Crystal record: AgAuCdO2 (C2/c)

AgAuCdO2 was derived from AgAuPbO2 (C2/c; itself a constructed crystal) by replacing Pb by Sn, then replacing Sn by Cd.

Method
r2SCAN: meta-GGA DFT (VASP), gave the structure
HSE06: hybrid DFT (VASP), relaxed for itself
PBEsol: plane-wave DFT (VASP), relaxed for itself
SevenNet-0: machine-learned potential, relaxed for itself

Computing times, on virtual CPUs of a shared AMD EPYC server
Method | k-points | One run
r2SCAN (VASP) | 5×5×6 | not given
r2SCAN (GPAW) | 5×5×6 | 6.3 min on 8 CPUs
PBEsol (VASP) | 5×5×6 | not given
mBJ (VASP) | 5×5×6 | not given
HSE06 (VASP) | 3×3×3 | not given
B1WC (VASP) | 3×3×3 | not given
SevenNet-0 | n/a | under 1 s on 1 CPU
One run is the wall time to compute the 10-atom cell from scratch, at fixed geometry with those k-points, plus any analysis of its bands, orbitals and charges, which differs between methods. Semilocal runs correct the energies, forces and stresses of HSE06 (VASP) for a coarse k-mesh, and a single run's time leaves them out.

The HSE06 k-mesh is coarse, which can put its gap about 0.05 eV off.

Properties
Property | r2SCAN | HSE06 | PBEsol | SevenNet-0
Band gap (eV) | 0.32 | 1.06 | 0.00 | n/a
Formation energy (eV/atom) | −0.490 | −0.380 | −0.369 | −0.417
Volume per atom (Å³) | 17.87 | 18.59 | 17.36 | 18.69
Bulk modulus (GPa) | n/a | n/a | n/a | 33
Harmonic-mean electron mass (m_e) | 1.075 | n/a | n/a | n/a

In r2SCAN the gap is direct; the valence edge is mainly Au d. TASK in the program GPAW has no result, as it didn't converge within the allowed steps.

Stability
At 0 K, SevenNet-0 finds a vibration that is very soft or unstable.

Structure
Monoclinic, C2/c (No. 15), with a = 8.520 Å, b = 9.458 Å, c = 6.075 Å, β = 133.1°
O 8f (0.277, 0.339, 0.222)
Ag 4a (0, 0, 0)
Au 4d (1/4, 3/4, 0)
Cd 4e (0, 0.683, 1/4)

Cd has 4 O at 2.14 to 2.32 Å.